Relaxed structures: F-43m ScPdSb(100) on P4/nmm PrOI(001)

4 cells of ScPdSb(100) on 5 of PrOI(001), with [01-1] along [120]; the film is strained by +2.6% and +2.6% in the plane and −2.4% along its normal. The learned potential PET-MAD placed the film on the substrate, for up to three pairs of terminations. DFT then relaxed up to 6 Å on each side of the interface, with the rest of the substrate held and the rest of the film rigid, and the same atoms of each slab alone.

The interface (20 I, 20 O, 28 Pd, 20 Pr, 28 Sb and 28 Sc atoms), relaxed in r2SCAN+rVV10:
144
Lattice="4.1046 8.2093 0 -8.2093 4.1046 0 0 0 51.84" pbc="T T F"
I -6.155 4.103 6.646
I -2.05 4.103 6.646
I -6.155 8.208 6.646
I -2.05 8.208 6.646
I 2.054 8.208 6.646
Pr 0.004 2.047 8.583
Pr -4.101 6.152 8.583
Pr 0.004 6.152 8.583
Pr -4.101 10.256 8.583
Pr 0.004 10.256 8.583
O -2.05 2.049 9.79
O -8.205 4.103 9.791
O -4.1 4.103 9.791
O 0.004 4.103 9.791
O -6.154 6.154 9.79
O -2.05 6.154 9.79
O 2.055 6.154 9.79
O -4.1 8.208 9.791
O 0.004 8.208 9.791
O -2.05 10.258 9.79
Pr -6.157 4.105 11.008
Pr -2.052 4.105 11.008
Pr 2.052 4.105 11.008
Pr -2.052 8.209 11.008
Pr 2.052 8.209 11.008
I -4.105 2.052 12.887
I 0 2.052 12.887
I -4.105 6.157 12.887
I 0 6.157 12.887
I -4.105 10.262 12.887
I -6.157 4.105 16.008
I -2.052 4.105 16.008
I 2.052 4.105 16.008
I -2.052 8.209 16.008
I 2.052 8.209 16.008
Pr -4.105 2.052 17.887
Pr 0 2.052 17.887
Pr -4.105 6.157 17.887
Pr 0 6.157 17.887
Pr -4.105 10.262 17.887
O -0.001 0.007 19.074
O -2.051 2.053 19.074
O -4.108 4.108 19.074
O 0.003 4.101 19.061
O -6.156 6.156 19.092
O -2.058 6.156 19.076
O 2.058 6.154 19.054
O -4.104 8.201 19.08
O 0 8.208 19.054
O -2.057 10.263 19.052
Pr -2.047 4.105 20.242
Pr -2.05 8.214 20.244
Pr 2.049 8.2 20.237
Pr -6.161 4.097 20.252
Pr 2.052 4.11 20.259
I 0.072 6.151 22.063
I -0.076 10.223 22.07
I -4.089 10.274 22.109
I -0.049 2.131 22.189
I -4.079 6.088 22.235
Pd -6.204 6.415 24.442
Pd -0.063 8.526 24.581
Sb -3.003 2.435 25.725
Sb -7.239 4.258 25.683
Sb -1.158 6.358 25.701
Sb -5.171 8.578 25.671
Sc -0.06 3.366 25.809
Sc -4.104 5.385 25.791
Sc 2.058 7.443 25.848
Sc -2.186 9.53 25.828
Pd -1.024 1.283 27.335
Pd -5.151 3.345 27.318
Pd 0.963 5.411 27.316
Pd -3.158 7.464 27.323
Sc -3.102 2.319 28.826
Sb -0.034 3.352 28.849
Sc -7.199 4.369 28.822
Sb -4.148 5.4 28.844
Sc -1.084 6.437 28.822
Sc -5.192 8.482 28.82
Sb -2.091 9.504 28.846
Sb 2.012 7.454 28.853
Pd -2.092 4.375 30.375
Pd -6.196 6.427 30.375
Pd -0.039 8.48 30.375
Pd -4.144 10.532 30.375
Sb -3.118 2.323 31.919
Sc -0.039 3.349 31.919
Sb -7.222 4.375 31.919
Sc -4.144 5.401 31.919
Sb -1.065 6.427 31.919
Sc 2.013 7.454 31.919
Sb -5.17 8.48 31.919
Sc -2.092 9.506 31.919
Pd -1.065 1.297 33.462
Pd -5.17 3.349 33.462
Pd 0.987 5.401 33.462
Pd -3.118 7.454 33.462
Sc -3.118 2.323 35.006
Sb -0.039 3.349 35.006
Sc -7.222 4.375 35.006
Sb -4.144 5.401 35.006
Sc -1.065 6.427 35.006
Sb 2.013 7.454 35.006
Sc -5.17 8.48 35.006
Sb -2.092 9.506 35.006
Pd -2.092 4.375 36.549
Pd -6.196 6.427 36.549
Pd -0.039 8.48 36.549
Pd -4.144 10.532 36.549
Sb -3.118 2.323 38.093
Sc -0.039 3.349 38.093
Sb -7.222 4.375 38.093
Sc -4.144 5.401 38.093
Sb -1.065 6.427 38.093
Sc 2.013 7.454 38.093
Sb -5.17 8.48 38.093
Sc -2.092 9.506 38.093
Pd -1.065 1.297 39.637
Pd -5.17 3.349 39.637
Pd 0.987 5.401 39.637
Pd -3.118 7.454 39.637
Sb -0.036 3.348 41.145
Sb -4.139 5.404 41.147
Sb 2.017 7.456 41.147
Sb -2.089 9.505 41.145
Sc -3.118 2.327 41.185
Sc -7.217 4.377 41.185
Sc -1.06 6.429 41.185
Sc -5.17 8.484 41.185
Pd -2.089 4.378 42.672
Pd -6.193 6.431 42.673
Pd -0.036 8.483 42.673
Pd -4.142 10.535 42.672
Sc 0.022 3.464 44.145
Sc -2.03 9.621 44.145
Sc -4.188 5.298 44.151
Sc 1.969 7.351 44.151
Sb -3.24 2.393 44.328
Sb -7.077 4.311 44.328
Sb -0.92 6.363 44.328
Sb -5.292 8.55 44.328
Pd -1.056 1.305 45.238
Pd -3.109 7.462 45.238

The strained slab of F-43m ScPdSb(100) alone (28 Pd, 28 Sb and 28 Sc atoms), relaxed in r2SCAN+rVV10:
84
Lattice="4.1046 8.2093 0 -8.2093 4.1046 0 0 0 33.6" pbc="T T F"
Pd -6.2 6.407 6.481
Pd -0.043 8.46 6.48
Sb -3.058 2.433 7.465
Sb -7.293 4.226 7.465
Sb -1.136 6.278 7.465
Sb -5.111 8.59 7.465
Sc -0.11 3.361 7.639
Sc -4.084 5.348 7.639
Sc 2.072 7.401 7.639
Sc -2.161 9.518 7.639
Pd -1.071 1.276 9.135
Pd -5.175 3.329 9.134
Pd 0.982 5.381 9.134
Pd -3.123 7.434 9.135
Sc -3.122 2.304 10.613
Sc -7.227 4.355 10.612
Sc -1.07 6.408 10.612
Sc -5.174 8.461 10.613
Sb -0.04 3.327 10.652
Sb -4.152 5.383 10.652
Sb 2.005 7.435 10.652
Sb -2.092 9.484 10.652
Pd -2.095 4.356 12.171
Pd -6.2 6.409 12.171
Pd -0.043 8.461 12.171
Pd -4.147 10.513 12.171
Sb -3.121 2.304 13.714
Sc -0.043 3.33 13.714
Sb -7.226 4.356 13.714
Sc -4.147 5.383 13.714
Sb -1.069 6.409 13.714
Sc 2.01 7.435 13.714
Sb -5.174 8.461 13.714
Sc -2.095 9.487 13.714
Pd -1.069 1.278 15.258
Pd -5.173 3.33 15.258
Pd 0.984 5.383 15.258
Pd -3.121 7.435 15.258
Sc -3.121 2.304 16.802
Sb -0.043 3.33 16.802
Sc -7.226 4.356 16.802
Sb -4.147 5.383 16.802
Sc -1.069 6.409 16.802
Sb 2.01 7.435 16.802
Sc -5.174 8.461 16.802
Sb -2.095 9.487 16.802
Pd -2.095 4.356 18.345
Pd -6.2 6.409 18.345
Pd -0.043 8.461 18.345
Pd -4.147 10.513 18.345
Sb -3.121 2.304 19.889
Sc -0.043 3.33 19.889
Sb -7.226 4.356 19.889
Sc -4.147 5.383 19.889
Sb -1.069 6.409 19.889
Sc 2.01 7.435 19.889
Sb -5.174 8.461 19.889
Sc -2.095 9.487 19.889
Pd -1.069 1.278 21.433
Pd -5.173 3.33 21.433
Pd 0.984 5.383 21.433
Pd -3.121 7.435 21.433
Sb -0.04 3.329 22.941
Sb -4.143 5.385 22.943
Sb 2.014 7.438 22.943
Sb -2.092 9.486 22.941
Sc -3.121 2.308 22.981
Sc -7.221 4.358 22.981
Sc -1.064 6.41 22.981
Sc -5.174 8.465 22.981
Pd -2.093 4.359 24.468
Pd -6.197 6.412 24.469
Pd -0.04 8.464 24.469
Pd -4.145 10.517 24.468
Sc 0.019 3.445 25.941
Sc -4.191 5.279 25.946
Sc 1.966 7.332 25.946
Sc -2.033 9.602 25.941
Sb -3.244 2.374 26.124
Sb -7.08 4.292 26.123
Sb -0.923 6.345 26.123
Sb -5.296 8.531 26.124
Pd -1.06 1.286 27.034
Pd -3.112 7.443 27.034
